Relaxed structures from a DFT study of In on Al's site at the threading screw (c-type) dislocation in AlN (P63mc)

They can include metastable forms and reference structures, such as a clean host or a free molecule. Learned potentials proposed many of the starting structures, and made any amorphous part.

The defect in the dipole's cell (Al335InN336), relaxed in r2SCAN:
672
Lattice="17.0646 -18.8737 2.4891 20.2065 18.8737 -2.4891 0 0 9.9566" pbc="T T T"
N 26.644 11.685 -1.414
N 17.381 11.666 -1.332
N 15.858 14.315 -1.331
N 20.46 11.691 -1.203
N 23.553 11.694 -1.232
N 18.91 14.405 -1.091
Al 14.232 9.882 -1.027
N 22.006 14.404 -1.043
Al 26.67 9.884 -0.871
Al 15.804 7.219 -0.827
Al 17.355 9.879 -0.767
Al 15.801 12.533 -0.825
N 20.449 17.109 -0.783
Al 25.117 7.192 -0.746
Al 20.455 9.886 -0.653
Al 23.561 9.889 -0.689
Al 25.117 12.58 -0.671
Al 17.351 4.502 -0.56
Al 18.904 7.187 -0.649
Al 22.011 7.188 -0.623
Al 18.899 12.583 -0.62
Al 22.007 12.584 -0.57
Al 20.458 4.495 -0.47
Al 23.576 4.49 -0.525
Al 17.335 15.267 -0.502
Al 20.45 15.277 -0.38
Al 18.907 1.808 -0.236
Al 22.021 1.804 -0.229
N 34.371 1.816 -0.23
N 4.911 4.506 -0.105
N 31.193 1.866 0.041
Al 1.798 0.885 0.099
Al 4.895 0.883 0.095
N 7.978 4.611 0.096
Al 14.12 -0.92 0.197
Al 35.956 0.883 0.155
N 9.334 2.072 0.173
N 32.839 4.527 0.23
Al 26.55 -0.939 0.269
Al 7.938 0.927 0.252
Al 32.77 0.915 0.29
N 9.596 7.199 0.399
Al 15.77 -3.576 0.493
Al 25.074 -3.603 0.511
Al 6.451 3.595 0.483
N 11.15 9.877 0.537
N 11.067 -4.496 0.603
N 11.159 4.499 0.586
N 29.774 -4.524 0.655
Al 29.654 -1.534 0.746
Al 11.065 1.5 0.672
N 29.716 4.512 0.692
Al 12.667 -3.523 0.825
Al 7.977 6.345 0.807
N 12.71 7.199 0.756
Al 26.593 -6.363 0.882
Al 28.059 -3.805 0.924
Al 31.319 3.544 0.922
Al 9.447 3.769 0.882
N 28.189 7.197 0.884
N 14.26 9.892 0.874
N 12.876 1.959 1.037
N 26.633 9.88 1.029
N 7.977 -4.483 1.059
N 26.619 4.494 1.122
N 14.284 4.551 1.093
N 15.82 7.207 1.074
N 17.365 9.896 1.132
N 15.81 12.591 1.069
Al 11.132 -6.279 1.182
N 31.47 -1.956 1.158
N 9.56 -1.734 1.226
Al 11.118 6.3 1.164
N 25.083 7.19 1.15
N 20.452 9.895 1.247
N 23.542 9.897 1.211
N 25.09 12.597 1.231
Al 9.573 -8.984 1.324
Al 29.735 -6.316 1.262
N 28.186 1.763 1.253
N 17.35 4.472 1.34
Al 29.783 6.292 1.289
N 18.905 7.18 1.251
N 21.997 7.183 1.279
Al 12.673 8.992 1.313
N 18.905 12.608 1.278
N 21.998 12.603 1.33
N 4.9 -4.474 1.351
N 20.447 4.471 1.432
N 23.545 4.475 1.378
N 17.339 15.317 1.389
Al 9.564 -3.615 1.515
N 6.427 -1.773 1.532
Al 28.222 8.987 1.47
Al 14.222 11.683 1.466
N 20.446 15.304 1.518
Al 8.016 -6.297 1.555
Al 31.332 -3.707 1.613
N 15.773 1.747 1.576
N 25.071 1.774 1.56
Al 28.208 3.631 1.571
Al 12.706 3.68 1.556
Al 14.238 6.342 1.571
Al 26.662 6.303 1.639
Al 15.789 9.003 1.618
N 3.348 -1.769 1.676
N 34.402 -1.748 1.656
N 18.884 1.767 1.665
N 21.989 1.769 1.672
Al 25.105 8.985 1.72
Al 17.339 11.687 1.746
Al 26.652 11.654 1.669
Al 15.743 14.39 1.734
Al 17.337 6.295 1.81
Al 18.895 8.987 1.798
Al 22.002 8.988 1.834
Al 23.553 11.684 1.845
Al 6.467 -3.608 1.92
Al 15.776 3.606 1.911
Al 20.448 6.291 1.91
Al 23.556 6.293 1.859
Al 20.445 11.687 1.873
N 17.303 -0.93 1.988
N 20.421 -0.925 1.975
N 23.51 -0.933 2.004
N 1.793 0.926 2
N 4.898 0.931 2.001
Al 25.11 3.608 1.957
Al 18.875 14.387 1.981
Al 21.997 14.379 2.034
Al 3.356 -3.6 2.082
N 14.097 -0.976 2.117
N 26.513 -0.939 2.127
N 7.944 0.942 2.118
N 35.942 0.932 2.051
Al 18.887 3.599 2.071
Al 21.999 3.599 2.085
Al 7.879 -0.884 2.228
Al 10.668 -0.713 2.206
Al 29.374 0.803 2.184
Al 14.14 0.946 2.185
Al 26.536 0.888 2.246
N 32.737 0.982 2.201
N 18.866 -14.375 2.338
N 18.871 -3.611 2.256
N 21.982 -3.615 2.272
Al 4.89 -0.91 2.342
Al 32.789 -0.944 2.314
Al 17.319 0.91 2.332
Al 23.53 0.908 2.348
Al 20.437 17.07 2.289
N 15.745 -14.369 2.436
N 20.428 -6.296 2.437
N 15.753 -3.616 2.389
N 25.088 -3.627 2.418
Al 1.796 -0.908 2.386
N 29.454 -0.934 2.427
Al 35.952 -0.91 2.399
Al 20.433 0.909 2.363
N 10.976 1.003 2.436
N 6.471 3.621 2.389
N 17.315 -11.684 2.52
N 20.425 -11.68 2.487
N 18.873 -8.988 2.521
N 17.319 -6.297 2.492
N 23.54 -6.308 2.53
N 23.52 -11.651 2.604
N 15.768 -8.995 2.636
N 21.979 -8.981 2.551
N 14.204 -11.666 2.701
N 25.096 -9.003 2.731
N 14.209 -6.334 2.693
N 12.638 -3.678 2.73
Al 15.742 -1.766 2.727
Al 18.868 -1.781 2.661
Al 21.967 -1.784 2.675
Al 3.348 1.782 2.682
N 9.552 3.697 2.742
N 8.023 6.325 2.707
N 26.638 -6.337 2.783
N 28.158 -3.707 2.78
Al 25.025 -1.791 2.795
Al 6.432 1.786 2.778
Al 34.386 1.769 2.809
N 31.291 3.685 2.827
Al 17.315 -15.293 2.886
Al 20.418 -15.296 2.861
N 12.644 -8.984 2.891
Al 20.426 -4.479 2.909
Al 18.875 -12.597 3.038
N 11.079 -11.669 3.003
Al 17.328 -4.477 2.966
Al 23.523 -4.49 2.992
Al 28.006 -1.857 3.007
Al 9.491 1.852 3.048
Al 4.905 4.485 2.971
Al 14.212 -15.291 3.06
Al 15.774 -12.592 3.143
Al 21.968 -12.589 3.082
Al 17.333 -9.896 3.148
Al 20.425 -9.888 3.108
Al 18.88 -7.183 3.07
Al 21.972 -7.18 3.095
N 11.084 -6.297 3.083
N 11.16 6.278 3.065
Al 23.511 -9.875 3.222
N 9.534 -8.984 3.222
Al 15.791 -7.2 3.196
N 29.762 -6.312 3.16
Al 14.243 -4.534 3.177
Al 7.975 4.522 3.228
N 29.738 6.306 3.191
N 12.711 8.973 3.213
Al 14.232 -9.882 3.331
Al 25.062 -7.206 3.274
Al 26.59 -4.533 3.276
Al 12.726 -1.954 3.315
Al 32.897 4.544 3.267
Al 12.675 -12.572 3.39
N 9.422 -3.721 3.384
Al 31.401 1.963 3.417
N 28.085 3.714 3.449
N 28.192 8.994 3.37
N 14.264 11.68 3.364
Al 26.629 -9.886 3.471
Al 12.68 -7.195 3.481
N 7.956 -6.326 3.455
N 31.282 -3.638 3.47
N 12.674 3.525 3.454
N 14.252 6.273 3.466
N 26.613 6.328 3.54
Al 9.565 7.192 3.47
N 15.81 8.978 3.515
Al 11.124 -9.887 3.629
Al 28.175 -7.205 3.578
N 25.083 8.995 3.62
Al 11.125 9.889 3.619
N 17.367 11.684 3.642
N 26.635 11.673 3.57
N 15.828 14.402 3.626
Al 11.101 -4.508 3.669
Al 29.693 -4.533 3.743
Al 11.075 4.497 3.684
N 17.352 6.268 3.708
N 18.907 8.976 3.697
N 21.999 8.983 3.736
N 23.549 11.699 3.746
Al 9.567 -7.203 3.841
N 6.426 -3.575 3.83
N 10.962 -1.371 3.8
N 15.791 3.563 3.802
Al 29.753 4.515 3.756
N 20.448 6.272 3.81
N 23.539 6.276 3.762
Al 12.665 7.191 3.845
N 20.456 11.691 3.774
N 29.64 1.341 3.856
N 25.08 3.572 3.867
N 18.911 14.399 3.884
N 22.009 14.404 3.935
N 3.336 -3.571 3.982
N 18.891 3.572 3.969
N 21.989 3.57 3.984
Al 28.218 7.206 3.954
Al 14.227 9.887 3.952
N 7.9 -0.867 4.074
N 14.132 0.867 4.099
N 26.562 0.859 4.101
Al 14.202 4.488 4.147
Al 15.779 7.192 4.15
Al 26.662 9.879 4.112
Al 15.789 12.583 4.125
Al 7.965 -4.592 4.176
Al 9.285 -2.052 4.208
N 4.877 -0.877 4.241
N 32.816 -0.784 4.222
N 17.315 0.877 4.225
N 23.528 0.873 4.248
Al 27.953 2.034 4.25
Al 26.618 4.585 4.235
Al 25.094 7.217 4.234
Al 17.341 9.884 4.205
N 20.473 17.106 4.19
In 30.696 -1.607 4.274
N 1.789 -0.878 4.285
N 35.947 -0.873 4.29
N 20.433 0.879 4.262
Al 12.469 1.768 4.256
Al 18.889 7.187 4.326
Al 20.447 9.887 4.324
Al 23.553 9.896 4.29
Al 25.116 12.583 4.307
Al 4.898 -4.502 4.429
Al 17.319 4.493 4.415
Al 21.998 7.192 4.357
Al 18.896 12.581 4.356
Al 22.005 12.586 4.408
Al 20.439 4.495 4.508
Al 23.546 4.499 4.457
Al 17.351 15.27 4.471
N 15.81 -1.822 4.622
N 18.9 -1.81 4.56
N 22.016 -1.811 4.577
N 3.376 1.809 4.582
Al 15.714 1.803 4.596
Al 20.457 15.275 4.594
Al 6.429 -1.808 4.669
N 25.161 -1.812 4.699
Al 34.34 -1.791 4.688
N 6.514 1.808 4.679
Al 18.869 1.806 4.735
Al 25.08 1.802 4.688
N 34.447 1.842 4.706
N 17.31 -15.26 4.785
N 20.424 -15.262 4.761
N 20.446 -4.498 4.81
Al 3.342 -1.807 4.76
Al 21.986 1.805 4.754
N 18.876 -12.578 4.938
N 17.335 -4.504 4.865
N 23.569 -4.503 4.895
N 28.344 -1.863 4.884
N 9.695 1.855 4.905
N 4.936 4.497 4.873
N 14.194 -15.253 4.955
N 15.761 -12.572 5.043
N 21.985 -12.571 4.983
N 17.329 -9.894 5.048
N 20.435 -9.883 5.009
N 18.886 -7.193 4.971
N 21.996 -7.188 4.996
N 23.542 -9.877 5.121
N 15.79 -7.222 5.094
N 14.269 -4.61 5.073
N 12.915 -2.07 5.148
Al 17.354 -0.881 5.06
Al 20.451 -0.884 5.054
Al 23.569 -0.883 5.093
Al 1.817 0.885 5.077
Al 4.931 0.881 5.084
Al 35.991 0.887 5.12
N 8.056 4.513 5.118
Al 17.306 -17.09 5.192
N 14.212 -9.871 5.229
N 25.11 -7.204 5.171
N 26.691 -4.517 5.169
Al 14.31 -0.925 5.224
Al 26.77 -0.911 5.2
Al 8.125 0.922 5.182
N 32.913 4.625 5.163
N 12.653 -12.53 5.281
Al 18.894 -3.577 5.336
Al 21.998 -3.581 5.349
Al 32.959 0.919 5.32
N 31.555 2.079 5.257
Al 18.872 -14.395 5.416
N 26.668 -9.89 5.37
N 12.65 -7.2 5.383
N 9.61 7.19 5.368
Al 15.771 -14.392 5.514
N 11.092 -9.881 5.53
N 28.237 -7.201 5.477
Al 20.437 -6.276 5.516
Al 15.796 -3.593 5.455
Al 25.105 -3.584 5.509
Al 6.476 3.578 5.477
N 11.157 9.876 5.517
Al 17.333 -11.694 5.597
Al 20.426 -11.688 5.565
Al 18.885 -8.984 5.598
Al 21.977 -8.977 5.633
Al 17.343 -6.283 5.566
Al 23.539 -6.281 5.613
N 11.089 -4.497 5.568
N 11.18 4.498 5.577
Al 23.513 -11.672 5.692
Al 15.799 -8.998 5.716
N 9.538 -7.195 5.741
N 29.817 -4.483 5.653
Al 11.185 -1.496 5.65
Al 29.83 1.516 5.744
N 29.735 4.507 5.659
N 12.707 7.187 5.742
Al 14.238 -11.668 5.773
Al 25.081 -8.99 5.81
Al 14.27 -6.343 5.786
Al 9.58 3.527 5.803
Al 8.018 6.291 5.777
Al 26.641 -6.297 5.855
Al 12.801 -3.766 5.859
Al 28.21 -3.534 5.857
N 28.188 7.211 5.855
N 14.262 9.878 5.851
Al 12.68 -8.989 5.969
N 9.375 -1.956 6.02
Al 31.45 3.782 5.955
N 14.272 4.484 6.03
N 15.814 7.185 6.045
N 26.644 9.903 6.011
N 15.847 12.539 6.025
Al 11.126 -11.673 6.089
Al 11.13 -6.297 6.147
N 7.966 -4.548 6.08
N 28.018 1.957 6.067
N 26.612 4.553 6.139
N 25.081 7.211 6.135
N 17.371 9.872 6.104
Al 29.743 -6.273 6.25
N 12.688 1.738 6.195
Al 11.116 6.281 6.154
N 18.907 7.174 6.227
N 20.457 9.891 6.226
N 23.545 9.905 6.19
N 25.103 12.609 6.206
Al 9.574 -8.987 6.299
N 4.9 -4.468 6.329
N 17.35 4.474 6.318
Al 29.78 6.309 6.256
N 22 7.183 6.258
Al 12.676 8.983 6.291
N 18.918 12.596 6.259
N 22.007 12.604 6.308
N 20.452 4.469 6.409
N 23.549 4.471 6.357
Al 28.229 9 6.449
Al 14.241 11.666 6.434
N 17.384 15.301 6.378
Al 9.543 -3.675 6.54
N 31.373 -1.678 6.455
N 15.822 1.775 6.5
Al 12.684 3.618 6.486
Al 14.233 6.298 6.525
N 20.469 15.303 6.494
Al 8.01 -6.337 6.557
Al 31.328 -3.573 6.589
N 34.469 -1.769 6.591
N 6.477 -1.745 6.565
N 25.121 1.742 6.587
N 18.903 1.769 6.637
Al 28.188 3.681 6.604
Al 26.659 6.342 6.639
Al 15.79 8.985 6.59
Al 26.676 11.689 6.647
N 3.367 -1.765 6.661
N 22.009 1.764 6.656
Al 25.11 9.004 6.702
Al 17.362 11.652 6.724
Al 15.851 14.277 6.732
Al 17.34 6.293 6.787
Al 23.56 6.293 6.838
Al 18.903 8.977 6.776
Al 22.008 8.988 6.813
Al 23.565 11.692 6.823
Al 6.473 -3.603 6.899
Al 15.782 3.609 6.888
Al 25.12 3.601 6.936
Al 20.452 6.288 6.888
Al 20.458 11.682 6.852
N 17.351 -0.929 6.966
N 20.456 -0.925 6.954
N 23.58 -0.935 6.986
N 1.82 0.926 6.978
N 4.942 0.932 6.979
N 35.986 0.935 7.026
Al 18.894 3.6 7.045
Al 18.912 14.373 6.965
Al 22.018 14.38 7.012
N 17.327 -17.059 7.091
Al 3.361 -3.597 7.063
N 26.799 -0.989 7.117
N 14.306 -0.939 7.088
N 8.15 0.977 7.103
Al 22.007 3.596 7.066
N 18.89 -3.611 7.236
N 22.004 -3.616 7.248
Al 8.11 -0.944 7.171
Al 11.575 0.723 7.176
Al 14.367 0.888 7.197
Al 26.744 0.934 7.203
N 32.934 0.95 7.198
N 18.881 -14.374 7.317
Al 4.93 -0.908 7.324
Al 33.014 -0.886 7.3
Al 17.359 0.912 7.306
Al 20.454 0.909 7.341
Al 23.569 0.906 7.334
Al 20.475 17.068 7.273
N 15.771 -14.357 7.414
N 20.439 -6.298 7.415
N 15.778 -3.618 7.361
N 25.122 -3.626 7.401
N 11.278 -0.993 7.409
Al 1.818 -0.908 7.365
Al 36 -0.908 7.367
Al 30.306 -0.605 7.399
N 6.492 3.616 7.373
N 17.327 -11.679 7.497
N 20.437 -11.683 7.466
N 18.882 -8.989 7.499
N 21.99 -8.988 7.531
N 17.33 -6.298 7.467
N 23.552 -6.304 7.512
N 23.546 -11.68 7.588
N 15.778 -8.985 7.615
Al 18.9 -1.781 7.642
Al 22.007 -1.785 7.649
N 29.883 1.09 7.557
N 14.228 -11.635 7.673
N 25.104 -9.007 7.706
N 14.226 -6.32 7.686
N 26.661 -6.343 7.744
N 12.696 -3.692 7.718
Al 15.816 -1.783 7.747
Al 25.138 -1.776 7.729
Al 3.375 1.782 7.656
Al 6.503 1.767 7.713
N 9.608 3.679 7.709
N 8.035 6.333 7.669
Al 20.435 -15.296 7.838
N 28.239 -3.68 7.762
Al 34.458 1.795 7.826
N 31.349 3.727 7.817
Al 17.332 -15.291 7.864
N 12.648 -8.975 7.869
Al 17.344 -4.481 7.941
Al 20.441 -4.48 7.888
Al 14.237 -15.269 8.021
Al 18.884 -12.596 8.016
N 11.091 -11.656 7.991
Al 18.888 -7.184 8.049
N 11.089 -6.272 8.049
Al 23.543 -4.483 7.975
Al 12.757 -1.846 8.021
Al 4.916 4.476 7.952
Al 15.787 -12.58 8.118
Al 21.98 -12.597 8.063
Al 17.34 -9.891 8.127
Al 20.432 -9.891 8.087
Al 21.982 -7.183 8.073
N 29.783 -6.31 8.149
Al 31.414 1.9 8.138
N 11.163 6.296 8.056
Al 23.525 -9.892 8.197
N 9.539 -8.964 8.2
Al 15.803 -7.193 8.183
Al 25.077 -7.208 8.243
Al 14.273 -4.517 8.204
Al 26.631 -4.54 8.209
Al 8.003 4.534 8.157
N 29.741 6.294 8.156
N 12.713 8.98 8.191
Al 14.243 -9.862 8.311
Al 28.165 -1.958 8.345
Al 9.519 1.956 8.296
Al 32.93 4.543 8.297
N 28.196 8.986 8.349
N 14.27 11.668 8.336
Al 12.714 -12.517 8.375
Al 26.634 -9.895 8.446
N 9.575 -3.519 8.438
N 12.826 3.723 8.356
N 14.293 6.327 8.426
Al 12.684 -7.183 8.454
N 7.997 -6.268 8.452
N 31.445 -3.725 8.464
N 28.222 3.541 8.5
N 26.649 6.28 8.534
Al 9.566 7.191 8.453
N 15.824 8.991 8.491
Al 11.126 -9.872 8.61
Al 28.188 -7.203 8.557
Al 11.147 4.508 8.643
N 25.096 8.983 8.6
Al 11.12 9.874 8.595
Al 11.174 -4.491 8.666
Al 29.776 -4.525 8.719
N 17.366 6.276 8.69
N 23.553 6.269 8.737
N 18.918 8.972 8.677
N 22.006 8.98 8.714
Al 9.585 -7.183 8.832
N 6.458 -3.56 8.79
N 11.284 1.376 8.776
N 15.823 3.576 8.798
N 25.109 3.56 8.828
Al 29.816 4.512 8.755
N 20.46 6.27 8.788
Al 12.681 7.202 8.812
N 29.898 -1.345 8.905
N 18.913 3.572 8.945
Al 28.232 7.196 8.943
N 3.359 -3.57 8.962
N 14.347 0.87 9.044
N 22.009 3.57 8.964
Al 8.047 -4.483 9.133
N 8.117 -0.864 9.086
N 26.76 0.854 9.114
Al 14.283 4.593 9.146
Al 9.78 -1.764 9.246
N 4.935 -0.875 9.217
N 32.972 -0.862 9.157
N 17.371 0.878 9.206
N 20.461 0.879 9.24
N 23.578 0.873 9.227
Al 12.962 2.055 9.181
Al 26.69 4.492 9.194
Al 31.59 -2.051 9.29
N 1.819 -0.878 9.263
N 36.001 -0.873 9.268
Al 28.434 1.767 9.255
Al 4.93 -4.49 9.405
N 18.868 -1.808 9.543
N 21.978 -1.815 9.547
Al 6.535 -1.8 9.585
N 15.731 -1.806 9.649
N 25.057 -1.834 9.62
N 3.348 1.811 9.555
N 6.438 1.824 9.609
Al 15.82 1.809 9.636
Al 25.178 1.798 9.613
N 20.436 -15.262 9.738
Al 3.382 -1.805 9.731
Al 34.454 -1.807 9.716
N 17.324 -15.258 9.765
N 17.308 -4.496 9.843
N 20.428 -4.498 9.788
N 14.215 -15.243 9.927
N 18.878 -12.575 9.916
N 18.873 -7.189 9.95
N 23.537 -4.514 9.873
N 12.549 -1.853 9.879
N 15.767 -12.563 10.019
N 21.987 -12.579 9.962
N 17.322 -9.883 10.027
N 20.43 -9.885 9.987
N 21.982 -7.193 9.973
Al 17.314 -0.879 10.049
Al 20.427 -0.884 10.031
N 23.533 -9.888 10.094
N 15.765 -7.192 10.079
N 25.079 -7.241 10.142
N 26.592 -4.639 10.101
N 14.189 -4.511 10.095
Al 23.519 -0.887 10.055
Al 17.333 -17.088 10.173
N 14.21 -9.864 10.21
N 27.928 -2.111 10.175
N 12.669 -12.532 10.274
N 26.662 -9.896 10.348
Al 18.875 -3.576 10.313
Al 21.977 -3.581 10.327
Al 18.882 -14.393 10.394
N 12.636 -7.189 10.352
Al 15.785 -14.382 10.49
Al 20.428 -11.689 10.543
N 11.091 -9.878 10.507
N 28.217 -7.219 10.46
Al 17.331 -6.274 10.549
Al 20.427 -6.276 10.493
Al 17.335 -11.687 10.576
Al 18.88 -8.981 10.577
Al 21.972 -8.98 10.608
Al 23.524 -6.292 10.585
Al 23.515 -11.679 10.661
Al 15.789 -8.979 10.696
N 9.541 -7.188 10.729
Al 14.246 -11.66 10.761
Al 25.067 -9.01 10.787
Al 14.229 -6.289 10.758
Al 12.678 -8.978 10.947
Al 11.128 -11.673 11.062
N 17.299 -17.062 12.074
